Relaxed structures from a DFT study of an adlayer of PF3 on Si-terminated IrSi(011) (axes b < a < c)

They can include metastable forms and reference structures, such as a clean host or a free molecule. Learned potentials proposed many of the starting structures, and made any amorphous part.

A slab (F3Ir48PSi48), relaxed in rev-vdW-DF2 with the first 48 atoms held:
100
Lattice="13.176 0 0 -5.5698 11.9409 0 0 0 25" pbc="T T F"
Si 6.923 2.416 6
Si -0.296 2.818 6
Si 2.237 5.401 6
Si 8.194 5.803 6
Si -2.449 8.386 6
Si 3.507 8.788 6
Si 6.04 11.371 6
Si -1.179 11.774 6
Ir 0.398 0.6 6.788
Ir 4.62 2.107 6.788
Ir 8.888 3.585 6.788
Ir -0.066 5.092 6.788
Ir 4.201 6.571 6.788
Ir 8.423 8.078 6.788
Ir -0.485 9.556 6.788
Ir 3.737 11.063 6.788
Ir 6.696 0.194 7.05
Ir 10.963 1.672 7.05
Ir 2.009 3.179 7.05
Ir 6.277 4.657 7.05
Ir -2.677 6.164 7.05
Ir 1.59 7.643 7.05
Ir 5.812 9.15 7.05
Ir -3.096 10.628 7.05
Si 2.703 0.961 7.837
Si 8.66 1.364 7.837
Si 11.193 3.947 7.837
Si 3.973 4.349 7.837
Si 6.506 6.932 7.837
Si -0.713 7.334 7.837
Si 1.82 9.917 7.837
Si 7.777 10.319 7.837
Si 12.434 0.724 8.916
Si 5.215 1.126 8.916
Si 7.747 3.709 8.916
Si 0.528 4.111 8.916
Si 3.061 6.694 8.916
Si 9.018 7.096 8.916
Si -1.625 9.68 8.916
Si 4.331 10.082 8.916
Ir 10.131 0.415 9.704
Ir 1.222 1.894 9.704
Ir 5.444 3.401 9.704
Ir 9.712 4.879 9.704
Ir 0.758 6.386 9.704
Ir 5.025 7.864 9.704
Ir -3.929 9.371 9.704
Ir 0.339 10.849 9.704
Ir 7.526 1.503 9.913
Ir -1.376 2.974 9.912
Ir 2.842 4.491 9.921
Ir 7.106 5.959 9.903
Ir -1.846 7.478 9.91
Ir 2.427 8.949 9.908
Ir 6.644 10.463 9.912
Ir -2.259 11.936 9.916
Si 9.508 2.651 10.742
Si -1.166 5.257 10.73
Si 7.324 8.236 10.731
Si 0.14 8.626 10.743
Si 2.631 11.229 10.744
Si -4.551 11.609 10.747
Si 3.512 2.274 10.75
Si 4.79 5.652 10.792
Si 0.127 2.146 11.877
Si 6.145 2.496 11.873
Si 8.591 5.124 11.868
Si 1.5 5.487 11.874
Si 3.91 8.091 11.888
Si -3.22 8.486 11.877
Si -0.762 11.109 11.881
Si 5.263 11.461 11.878
Ir 6.859 0.292 12.601
Ir 10.988 1.86 12.591
Ir 2.171 3.282 12.602
Ir 6.27 4.86 12.567
Ir -2.523 6.255 12.564
Ir 1.613 7.823 12.597
Ir 5.972 9.233 12.565
Ir -3.067 10.821 12.603
Ir 4.201 1.35 12.818
Ir 8.374 2.888 12.798
Ir -0.475 4.337 12.785
Ir 8.023 7.32 12.8
Ir -0.992 8.863 12.801
Ir 3.328 10.301 12.795
Ir 7.498 11.844 12.809
Ir 3.675 5.884 13.164
Si 9.112 0.646 13.412
Si 1.867 1.066 13.437
Si 4.446 3.612 13.429
Si 10.358 4.05 13.405
Si -0.283 6.62 13.373
Si 5.738 7.042 13.427
Si 8.224 9.609 13.401
Si 0.99 10.021 13.418
P 2.989 6.108 15.251
F 1.564 5.652 15.765
F 3.001 7.548 15.894
F 3.835 5.386 16.38

A slab (F3Ir48PSi48), relaxed in rev-vdW-DF2 with the first 48 atoms held:
100
Lattice="13.176 0 0 -5.5698 11.9409 0 0 0 25" pbc="T T F"
Si 6.923 2.416 6
Si -0.296 2.818 6
Si 2.237 5.401 6
Si 8.194 5.803 6
Si -2.449 8.386 6
Si 3.507 8.788 6
Si 6.04 11.371 6
Si -1.179 11.774 6
Ir 0.398 0.6 6.788
Ir 4.62 2.107 6.788
Ir 8.888 3.585 6.788
Ir -0.066 5.092 6.788
Ir 4.201 6.571 6.788
Ir 8.423 8.078 6.788
Ir -0.485 9.556 6.788
Ir 3.737 11.063 6.788
Ir 6.696 0.194 7.05
Ir 10.963 1.672 7.05
Ir 2.009 3.179 7.05
Ir 6.277 4.657 7.05
Ir -2.677 6.164 7.05
Ir 1.59 7.643 7.05
Ir 5.812 9.15 7.05
Ir -3.096 10.628 7.05
Si 2.703 0.961 7.837
Si 8.66 1.364 7.837
Si 11.193 3.947 7.837
Si 3.973 4.349 7.837
Si 6.506 6.932 7.837
Si -0.713 7.334 7.837
Si 1.82 9.917 7.837
Si 7.777 10.319 7.837
Si 12.434 0.724 8.916
Si 5.215 1.126 8.916
Si 7.747 3.709 8.916
Si 0.528 4.111 8.916
Si 3.061 6.694 8.916
Si 9.018 7.096 8.916
Si -1.625 9.68 8.916
Si 4.331 10.082 8.916
Ir 10.131 0.415 9.704
Ir 1.222 1.894 9.704
Ir 5.444 3.401 9.704
Ir 9.712 4.879 9.704
Ir 0.758 6.386 9.704
Ir 5.025 7.864 9.704
Ir -3.929 9.371 9.704
Ir 0.339 10.849 9.704
Ir 7.528 1.508 9.915
Ir -1.375 2.981 9.912
Ir 2.839 4.493 9.914
Ir 7.111 5.965 9.91
Ir -1.845 7.478 9.915
Ir 2.438 8.956 9.919
Ir -2.257 11.93 9.915
Ir 6.64 10.445 10.013
Si -1.173 5.262 10.748
Si 4.824 5.639 10.735
Si 7.329 8.231 10.747
Si 2.63 11.238 10.74
Si 3.513 2.276 10.751
Si 9.509 2.66 10.755
Si 0.14 8.624 10.752
Si -4.522 11.611 10.753
Si 0.129 2.168 11.884
Si 6.156 2.513 11.883
Si 8.62 5.171 11.878
Si 1.464 5.517 11.884
Si 3.966 8.177 11.885
Si -3.204 8.516 11.868
Si -0.748 11.124 11.88
Si 5.277 11.485 11.884
Ir 6.864 0.308 12.593
Ir 11.002 1.885 12.603
Ir 2.176 3.308 12.602
Ir 6.324 4.843 12.587
Ir -2.519 6.302 12.596
Ir 1.64 7.85 12.6
Ir -3.03 10.846 12.628
Ir 4.213 1.374 12.816
Ir 8.394 2.919 12.82
Ir -0.477 4.364 12.815
Ir 3.719 5.898 12.795
Ir 8.003 7.382 12.829
Ir -0.974 8.876 12.82
Ir 3.311 10.349 12.831
Ir 7.526 11.862 12.795
Ir 5.926 9.348 13.052
Si 9.106 0.698 13.405
Si 1.875 1.096 13.427
Si 4.431 3.653 13.41
Si 10.368 4.084 13.419
Si -0.251 6.644 13.418
Si 5.71 6.981 13.4
Si 0.986 10.04 13.433
Si 8.329 9.635 13.457
P 5.418 9.706 15.138
F 5.32 11.165 15.722
F 4.097 9.117 15.762
F 6.414 9.13 16.225

A slab (F6Ir48P2Si48), relaxed in rev-vdW-DF2 with the first 48 atoms held:
104
Lattice="13.176 0 0 -5.5698 11.9409 0 0 0 25" pbc="T T F"
Si 6.923 2.416 6
Si -0.296 2.818 6
Si 2.237 5.401 6
Si 8.194 5.803 6
Si -2.449 8.386 6
Si 3.507 8.788 6
Si 6.04 11.371 6
Si -1.179 11.774 6
Ir 0.398 0.6 6.788
Ir 4.62 2.107 6.788
Ir 8.888 3.585 6.788
Ir -0.066 5.092 6.788
Ir 4.201 6.571 6.788
Ir 8.423 8.078 6.788
Ir -0.485 9.556 6.788
Ir 3.737 11.063 6.788
Ir 6.696 0.194 7.05
Ir 10.963 1.672 7.05
Ir 2.009 3.179 7.05
Ir 6.277 4.657 7.05
Ir -2.677 6.164 7.05
Ir 1.59 7.643 7.05
Ir 5.812 9.15 7.05
Ir -3.096 10.628 7.05
Si 2.703 0.961 7.837
Si 8.66 1.364 7.837
Si 11.193 3.947 7.837
Si 3.973 4.349 7.837
Si 6.506 6.932 7.837
Si -0.713 7.334 7.837
Si 1.82 9.917 7.837
Si 7.777 10.319 7.837
Si 12.434 0.724 8.916
Si 5.215 1.126 8.916
Si 7.747 3.709 8.916
Si 0.528 4.111 8.916
Si 3.061 6.694 8.916
Si 9.018 7.096 8.916
Si -1.625 9.68 8.916
Si 4.331 10.082 8.916
Ir 10.131 0.415 9.704
Ir 1.222 1.894 9.704
Ir 5.444 3.401 9.704
Ir 9.712 4.879 9.704
Ir 0.758 6.386 9.704
Ir 5.025 7.864 9.704
Ir -3.929 9.371 9.704
Ir 0.339 10.849 9.704
Ir 7.531 1.503 9.923
Ir -1.383 2.971 9.904
Ir 2.843 4.492 9.917
Ir 7.107 5.963 9.899
Ir -1.842 7.481 9.911
Ir 2.427 8.952 9.915
Ir 6.645 10.461 9.912
Ir -2.258 11.933 9.916
Si 3.517 2.272 10.735
Si -1.158 5.249 10.717
Si 7.324 8.236 10.727
Si 0.145 8.624 10.747
Si -4.548 11.607 10.744
Si 9.479 2.663 10.789
Si 4.79 5.659 10.787
Si 2.627 11.229 10.75
Si 0.113 2.132 11.864
Si 6.187 2.487 11.866
Si 8.585 5.089 11.872
Si 1.508 5.499 11.871
Si 3.911 8.09 11.891
Si -3.219 8.484 11.873
Si -0.752 11.102 11.878
Si 5.261 11.448 11.869
Ir 6.269 4.852 12.546
Ir -2.523 6.238 12.54
Ir 6.859 0.294 12.616
Ir 10.958 1.873 12.566
Ir 2.165 3.276 12.578
Ir 1.617 7.83 12.624
Ir 5.975 9.228 12.569
Ir -3.066 10.821 12.605
Ir 4.206 1.348 12.795
Ir -0.461 4.33 12.777
Ir 8.027 7.306 12.783
Ir -0.994 8.858 12.803
Ir 3.321 10.296 12.806
Ir 7.488 11.838 12.799
Ir 8.35 2.895 13.153
Ir 3.671 5.885 13.165
Si 9.137 0.62 13.426
Si 1.865 1.065 13.425
Si 4.426 3.613 13.377
Si 10.423 4.054 13.415
Si -0.282 6.616 13.364
Si 5.74 7.037 13.425
Si 8.228 9.598 13.397
Si 0.983 10.022 13.443
P 7.658 3.147 15.235
P 3.012 6.061 15.265
F 6.225 2.716 15.75
F 1.591 5.592 15.775
F 7.689 4.592 15.867
F 3.023 7.489 15.934
F 8.491 2.422 16.37
F 3.87 5.32 16.372

A slab (F6Ir48P2Si48), relaxed in rev-vdW-DF2 with the first 48 atoms held:
104
Lattice="13.176 0 0 -5.5698 11.9409 0 0 0 25" pbc="T T F"
Si 6.923 2.416 6
Si -0.296 2.818 6
Si 2.237 5.401 6
Si 8.194 5.803 6
Si -2.449 8.386 6
Si 3.507 8.788 6
Si 6.04 11.371 6
Si -1.179 11.774 6
Ir 0.398 0.6 6.788
Ir 4.62 2.107 6.788
Ir 8.888 3.585 6.788
Ir -0.066 5.092 6.788
Ir 4.201 6.571 6.788
Ir 8.423 8.078 6.788
Ir -0.485 9.556 6.788
Ir 3.737 11.063 6.788
Ir 6.696 0.194 7.05
Ir 10.963 1.672 7.05
Ir 2.009 3.179 7.05
Ir 6.277 4.657 7.05
Ir -2.677 6.164 7.05
Ir 1.59 7.643 7.05
Ir 5.812 9.15 7.05
Ir -3.096 10.628 7.05
Si 2.703 0.961 7.837
Si 8.66 1.364 7.837
Si 11.193 3.947 7.837
Si 3.973 4.349 7.837
Si 6.506 6.932 7.837
Si -0.713 7.334 7.837
Si 1.82 9.917 7.837
Si 7.777 10.319 7.837
Si 12.434 0.724 8.916
Si 5.215 1.126 8.916
Si 7.747 3.709 8.916
Si 0.528 4.111 8.916
Si 3.061 6.694 8.916
Si 9.018 7.096 8.916
Si -1.625 9.68 8.916
Si 4.331 10.082 8.916
Ir 10.131 0.415 9.704
Ir 1.222 1.894 9.704
Ir 5.444 3.401 9.704
Ir 9.712 4.879 9.704
Ir 0.758 6.386 9.704
Ir 5.025 7.864 9.704
Ir -3.929 9.371 9.704
Ir 0.339 10.849 9.704
Ir 7.525 1.506 9.909
Ir -1.374 2.983 9.907
Ir 2.846 4.495 9.916
Ir 7.114 5.969 9.925
Ir -1.845 7.475 9.911
Ir 2.427 8.945 9.913
Ir 6.648 10.455 9.92
Ir -2.264 11.934 9.903
Si 3.521 2.268 10.732
Si 9.508 2.661 10.728
Si -1.175 5.267 10.741
Si 0.135 8.621 10.742
Si 2.637 11.227 10.727
Si 4.824 5.638 10.751
Si 7.334 8.224 10.8
Si -4.59 11.627 10.774
Si 0.11 2.128 11.883
Si 6.145 2.521 11.872
Si 8.588 5.179 11.877
Si 1.458 5.496 11.877
Si 3.923 8.109 11.868
Si -3.248 8.448 11.881
Si -0.782 11.09 11.864
Si 5.302 11.438 11.864
Ir -3.117 10.827 12.536
Ir 6.852 0.284 12.563
Ir 10.981 1.843 12.57
Ir 2.174 3.271 12.573
Ir 6.31 4.854 12.61
Ir -2.523 6.261 12.611
Ir 1.613 7.832 12.601
Ir 6.005 9.232 12.59
Ir 4.22 1.345 12.798
Ir 8.376 2.896 12.78
Ir -0.477 4.328 12.787
Ir 3.691 5.862 12.819
Ir -1.008 8.856 12.789
Ir 3.333 10.296 12.776
Ir 8.02 7.308 13.202
Ir 7.473 11.867 13.173
Si 9.089 0.647 13.359
Si 1.936 1.074 13.409
Si 4.424 3.631 13.424
Si 10.364 4.034 13.377
Si -0.261 6.616 13.416
Si 5.635 7.043 13.447
Si 8.235 9.638 13.437
Si 0.98 10.021 13.403
P 12.347 0.177 15.25
P 8.539 6.764 15.275
F 8.727 5.277 15.779
F 5.353 11.664 15.766
F 12.361 1.622 15.879
F -3.334 7.38 15.913
F 7.533 7.222 16.409
F 7.624 11.405 16.383

A slab (F6Ir48P2Si48), relaxed in rev-vdW-DF2 with the first 48 atoms held:
104
Lattice="13.176 0 0 -5.5698 11.9409 0 0 0 25" pbc="T T F"
Si 6.923 2.416 6
Si -0.296 2.818 6
Si 2.237 5.401 6
Si 8.194 5.803 6
Si -2.449 8.386 6
Si 3.507 8.788 6
Si 6.04 11.371 6
Si -1.179 11.774 6
Ir 0.398 0.6 6.788
Ir 4.62 2.107 6.788
Ir 8.888 3.585 6.788
Ir -0.066 5.092 6.788
Ir 4.201 6.571 6.788
Ir 8.423 8.078 6.788
Ir -0.485 9.556 6.788
Ir 3.737 11.063 6.788
Ir 6.696 0.194 7.05
Ir 10.963 1.672 7.05
Ir 2.009 3.179 7.05
Ir 6.277 4.657 7.05
Ir -2.677 6.164 7.05
Ir 1.59 7.643 7.05
Ir 5.812 9.15 7.05
Ir -3.096 10.628 7.05
Si 2.703 0.961 7.837
Si 8.66 1.364 7.837
Si 11.193 3.947 7.837
Si 3.973 4.349 7.837
Si 6.506 6.932 7.837
Si -0.713 7.334 7.837
Si 1.82 9.917 7.837
Si 7.777 10.319 7.837
Si 12.434 0.724 8.916
Si 5.215 1.126 8.916
Si 7.747 3.709 8.916
Si 0.528 4.111 8.916
Si 3.061 6.694 8.916
Si 9.018 7.096 8.916
Si -1.625 9.68 8.916
Si 4.331 10.082 8.916
Ir 10.131 0.415 9.704
Ir 1.222 1.894 9.704
Ir 5.444 3.401 9.704
Ir 9.712 4.879 9.704
Ir 0.758 6.386 9.704
Ir 5.025 7.864 9.704
Ir -3.929 9.371 9.704
Ir 0.339 10.849 9.704
Ir 7.529 1.506 9.912
Ir -1.376 2.975 9.908
Ir 2.846 4.493 9.922
Ir 7.106 5.962 9.907
Ir -1.844 7.476 9.912
Ir 2.427 8.946 9.908
Ir 6.649 10.464 9.922
Ir -2.267 11.933 9.908
Si 3.518 2.265 10.737
Si 9.514 2.654 10.737
Si -1.166 5.256 10.728
Si 7.321 8.236 10.737
Si 0.142 8.624 10.737
Si 2.637 11.227 10.727
Si 4.793 5.652 10.794
Si -4.58 11.623 10.794
Si 0.115 2.109 11.883
Si 6.149 2.5 11.867
Si 8.593 5.122 11.867
Si 1.497 5.482 11.871
Si 3.918 8.08 11.883
Si -3.224 8.47 11.867
Si -0.78 11.093 11.867
Si 5.3 11.452 11.87
Ir 6.852 0.278 12.573
Ir 10.983 1.85 12.594
Ir 2.169 3.261 12.578
Ir 6.274 4.862 12.578
Ir -2.521 6.248 12.573
Ir 1.61 7.82 12.595
Ir 5.973 9.231 12.578
Ir -3.099 10.833 12.579
Ir 4.214 1.341 12.81
Ir 8.369 2.884 12.788
Ir -0.472 4.322 12.771
Ir 8.018 7.312 12.81
Ir -1.004 8.854 12.788
Ir 3.331 10.292 12.771
Ir 3.669 5.875 13.16
Ir 7.472 11.845 13.159
Si 9.092 0.638 13.371
Si 1.93 1.067 13.448
Si 4.447 3.608 13.417
Si 10.357 4.045 13.407
Si -0.28 6.608 13.37
Si 5.734 7.038 13.448
Si 8.251 9.578 13.418
Si 0.984 10.015 13.408
P 12.358 0.11 15.251
P 2.987 6.083 15.252
F 1.567 5.612 15.764
F 5.366 11.584 15.763
F 12.361 1.548 15.899
F 2.986 7.522 15.898
F 3.842 5.366 16.376
F 7.641 11.331 16.375

A slab (F9Ir48P3Si48), relaxed in rev-vdW-DF2 with the first 48 atoms held:
108
Lattice="13.176 0 0 -5.5698 11.9409 0 0 0 25" pbc="T T F"
Si 6.923 2.416 6
Si -0.296 2.818 6
Si 2.237 5.401 6
Si 8.194 5.803 6
Si -2.449 8.386 6
Si 3.507 8.788 6
Si 6.04 11.371 6
Si -1.179 11.774 6
Ir 0.398 0.6 6.788
Ir 4.62 2.107 6.788
Ir 8.888 3.585 6.788
Ir -0.066 5.092 6.788
Ir 4.201 6.571 6.788
Ir 8.423 8.078 6.788
Ir -0.485 9.556 6.788
Ir 3.737 11.063 6.788
Ir 6.696 0.194 7.05
Ir 10.963 1.672 7.05
Ir 2.009 3.179 7.05
Ir 6.277 4.657 7.05
Ir -2.677 6.164 7.05
Ir 1.59 7.643 7.05
Ir 5.812 9.15 7.05
Ir -3.096 10.628 7.05
Si 2.703 0.961 7.837
Si 8.66 1.364 7.837
Si 11.193 3.947 7.837
Si 3.973 4.349 7.837
Si 6.506 6.932 7.837
Si -0.713 7.334 7.837
Si 1.82 9.917 7.837
Si 7.777 10.319 7.837
Si 12.434 0.724 8.916
Si 5.215 1.126 8.916
Si 7.747 3.709 8.916
Si 0.528 4.111 8.916
Si 3.061 6.694 8.916
Si 9.018 7.096 8.916
Si -1.625 9.68 8.916
Si 4.331 10.082 8.916
Ir 10.131 0.415 9.704
Ir 1.222 1.894 9.704
Ir 5.444 3.401 9.704
Ir 9.712 4.879 9.704
Ir 0.758 6.386 9.704
Ir 5.025 7.864 9.704
Ir -3.929 9.371 9.704
Ir 0.339 10.849 9.704
Ir 7.531 1.503 9.918
Ir -1.383 2.973 9.899
Ir 2.846 4.494 9.918
Ir 7.106 5.965 9.905
Ir -1.841 7.478 9.912
Ir 2.427 8.948 9.914
Ir 6.651 10.46 9.922
Ir -2.267 11.928 9.907
Si 3.523 2.263 10.721
Si -1.159 5.248 10.711
Si 7.319 8.236 10.733
Si 0.145 8.623 10.74
Si 2.631 11.226 10.733
Si 9.478 2.668 10.779
Si 4.793 5.657 10.788
Si -4.577 11.618 10.789
Si 0.102 2.09 11.867
Si 6.19 2.49 11.859
Si 8.581 5.083 11.872
Si 1.502 5.488 11.866
Si 3.916 8.075 11.886
Si -3.227 8.463 11.862
Si -0.771 11.083 11.863
Si 5.295 11.432 11.861
Ir 10.951 1.859 12.542
Ir -2.524 6.224 12.541
Ir 6.849 0.279 12.588
Ir 2.162 3.251 12.555
Ir 6.269 4.852 12.563
Ir 1.611 7.822 12.617
Ir 5.972 9.221 12.584
Ir -3.1 10.827 12.579
Ir 4.217 1.335 12.786
Ir -0.462 4.308 12.757
Ir 8.018 7.295 12.793
Ir -1.009 8.844 12.788
Ir 3.323 10.285 12.78
Ir 8.34 2.887 13.147
Ir 7.458 11.836 13.142
Ir 3.661 5.871 13.159
Si 9.111 0.612 13.374
Si 1.927 1.061 13.434
Si 4.425 3.603 13.368
Si 10.42 4.04 13.412
Si -0.284 6.599 13.357
Si 5.732 7.028 13.447
Si 8.251 9.564 13.413
Si 0.975 10.012 13.427
P 12.339 0.131 15.23
P 7.672 3.098 15.241
P 2.993 6.037 15.258
F 5.336 11.637 15.744
F 6.241 2.662 15.756
F 1.572 5.563 15.763
F 12.368 1.574 15.864
F 7.709 4.533 15.894
F 2.998 7.465 15.928
F 8.513 2.352 16.355
F 3.85 5.297 16.365
F 7.604 11.344 16.361

A slab (F9Ir48P3Si48), relaxed in rev-vdW-DF2 with the first 48 atoms held:
108
Lattice="13.176 0 0 -5.5698 11.9409 0 0 0 25" pbc="T T F"
Si 6.923 2.416 6
Si -0.296 2.818 6
Si 2.237 5.401 6
Si 8.194 5.803 6
Si -2.449 8.386 6
Si 3.507 8.788 6
Si 6.04 11.371 6
Si -1.179 11.774 6
Ir 0.398 0.6 6.788
Ir 4.62 2.107 6.788
Ir 8.888 3.585 6.788
Ir -0.066 5.092 6.788
Ir 4.201 6.571 6.788
Ir 8.423 8.078 6.788
Ir -0.485 9.556 6.788
Ir 3.737 11.063 6.788
Ir 6.696 0.194 7.05
Ir 10.963 1.672 7.05
Ir 2.009 3.179 7.05
Ir 6.277 4.657 7.05
Ir -2.677 6.164 7.05
Ir 1.59 7.643 7.05
Ir 5.812 9.15 7.05
Ir -3.096 10.628 7.05
Si 2.703 0.961 7.837
Si 8.66 1.364 7.837
Si 11.193 3.947 7.837
Si 3.973 4.349 7.837
Si 6.506 6.932 7.837
Si -0.713 7.334 7.837
Si 1.82 9.917 7.837
Si 7.777 10.319 7.837
Si 12.434 0.724 8.916
Si 5.215 1.126 8.916
Si 7.747 3.709 8.916
Si 0.528 4.111 8.916
Si 3.061 6.694 8.916
Si 9.018 7.096 8.916
Si -1.625 9.68 8.916
Si 4.331 10.082 8.916
Ir 10.131 0.415 9.704
Ir 1.222 1.894 9.704
Ir 5.444 3.401 9.704
Ir 9.712 4.879 9.704
Ir 0.758 6.386 9.704
Ir 5.025 7.864 9.704
Ir -3.929 9.371 9.704
Ir 0.339 10.849 9.704
Ir 7.531 1.503 9.918
Ir -1.383 2.973 9.899
Ir 2.846 4.494 9.918
Ir 7.106 5.964 9.905
Ir -1.841 7.478 9.912
Ir 2.427 8.948 9.914
Ir 6.651 10.46 9.922
Ir -2.267 11.928 9.907
Si 3.523 2.263 10.721
Si -1.159 5.248 10.71
Si 7.319 8.235 10.733
Si 0.145 8.623 10.74
Si 2.632 11.226 10.733
Si 9.478 2.668 10.778
Si 4.793 5.657 10.788
Si -4.577 11.618 10.788
Si 0.101 2.088 11.867
Si 6.189 2.489 11.859
Si 8.581 5.082 11.872
Si 1.502 5.487 11.865
Si 3.916 8.074 11.886
Si -3.227 8.462 11.861
Si -0.772 11.082 11.863
Si 5.295 11.43 11.86
Ir 10.95 1.858 12.541
Ir -2.525 6.223 12.54
Ir 6.848 0.278 12.587
Ir 2.161 3.249 12.554
Ir 6.268 4.851 12.562
Ir 1.61 7.821 12.616
Ir 5.971 9.22 12.584
Ir -3.101 10.826 12.578
Ir 4.217 1.334 12.785
Ir -0.463 4.306 12.757
Ir 8.017 7.294 12.792
Ir -1.01 8.842 12.787
Ir 3.322 10.284 12.779
Ir 8.34 2.886 13.146
Ir 7.457 11.834 13.142
Ir 3.66 5.87 13.158
Si 9.111 0.611 13.374
Si 1.927 1.06 13.433
Si 4.424 3.602 13.368
Si 10.42 4.039 13.411
Si -0.284 6.598 13.357
Si 5.731 7.027 13.447
Si 8.25 9.563 13.413
Si 0.974 10.011 13.427
P 12.339 0.131 15.229
P 7.672 3.097 15.24
P 2.993 6.036 15.258
F 5.337 11.636 15.744
F 6.241 2.662 15.755
F 1.574 5.557 15.763
F 12.366 1.575 15.862
F 7.709 4.532 15.894
F 2.992 7.464 15.927
F 8.513 2.351 16.355
F 3.853 5.3 16.365
F 7.606 11.346 16.36

A slab (F9Ir48P3Si48), relaxed in rev-vdW-DF2 with the first 48 atoms held:
108
Lattice="13.176 0 0 -5.5698 11.9409 0 0 0 25" pbc="T T F"
Si 6.923 2.416 6
Si -0.296 2.818 6
Si 2.237 5.401 6
Si 8.194 5.803 6
Si -2.449 8.386 6
Si 3.507 8.788 6
Si 6.04 11.371 6
Si -1.179 11.774 6
Ir 0.398 0.6 6.788
Ir 4.62 2.107 6.788
Ir 8.888 3.585 6.788
Ir -0.066 5.092 6.788
Ir 4.201 6.571 6.788
Ir 8.423 8.078 6.788
Ir -0.485 9.556 6.788
Ir 3.737 11.063 6.788
Ir 6.696 0.194 7.05
Ir 10.963 1.672 7.05
Ir 2.009 3.179 7.05
Ir 6.277 4.657 7.05
Ir -2.677 6.164 7.05
Ir 1.59 7.643 7.05
Ir 5.812 9.15 7.05
Ir -3.096 10.628 7.05
Si 2.703 0.961 7.837
Si 8.66 1.364 7.837
Si 11.193 3.947 7.837
Si 3.973 4.349 7.837
Si 6.506 6.932 7.837
Si -0.713 7.334 7.837
Si 1.82 9.917 7.837
Si 7.777 10.319 7.837
Si 12.434 0.724 8.916
Si 5.215 1.126 8.916
Si 7.747 3.709 8.916
Si 0.528 4.111 8.916
Si 3.061 6.694 8.916
Si 9.018 7.096 8.916
Si -1.625 9.68 8.916
Si 4.331 10.082 8.916
Ir 10.131 0.415 9.704
Ir 1.222 1.894 9.704
Ir 5.444 3.401 9.704
Ir 9.712 4.879 9.704
Ir 0.758 6.386 9.704
Ir 5.025 7.864 9.704
Ir -3.929 9.371 9.704
Ir 0.339 10.849 9.704
Ir 7.529 1.509 9.909
Ir -1.373 2.988 9.915
Ir 2.846 4.494 9.918
Ir 7.116 5.968 9.921
Ir -1.843 7.471 9.918
Ir 2.418 8.942 9.905
Ir 6.648 10.455 9.916
Ir -2.263 11.938 9.896
Si 3.52 2.268 10.727
Si 9.514 2.661 10.73
Si 4.825 5.639 10.741
Si 2.646 11.219 10.712
Si -1.183 5.27 10.752
Si 7.345 8.219 10.796
Si 0.102 8.629 10.79
Si -4.59 11.633 10.767
Si 0.111 2.125 11.887
Si 6.145 2.515 11.866
Si 8.602 5.173 11.872
Si 1.447 5.481 11.87
Si 3.909 8.096 11.851
Si -3.203 8.436 11.878
Si -0.784 11.058 11.865
Si 5.318 11.449 11.859
Ir 6.859 0.269 12.537
Ir -3.114 10.816 12.503
Ir 10.988 1.849 12.592
Ir 2.174 3.262 12.579
Ir 6.305 4.85 12.589
Ir -2.519 6.27 12.636
Ir 1.583 7.842 12.57
Ir 6.004 9.223 12.57
Ir 4.221 1.329 12.781
Ir 8.376 2.889 12.778
Ir -0.485 4.326 12.8
Ir 3.678 5.853 12.801
Ir 3.355 10.288 12.766
Ir 8.013 7.287 13.201
Ir -1.017 8.882 13.159
Ir 7.471 11.855 13.176
Si 9.095 0.643 13.349
Si 1.935 1.063 13.407
Si 4.426 3.62 13.414
Si 10.358 4.034 13.406
Si -0.241 6.595 13.445
Si 5.621 7.039 13.425
Si 8.225 9.621 13.401
Si 1.063 10.027 13.401
P -1.645 9.376 15.22
P 12.36 0.122 15.262
P 8.344 6.603 15.278
F 7.928 5.15 15.736
F -1.283 10.825 15.736
F -3.128 9.344 15.791
F 5.364 11.599 15.763
F 12.365 1.56 15.909
F 9.775 6.612 15.944
F 7.593 7.405 16.413
F -0.974 8.573 16.406
F 7.636 11.338 16.386
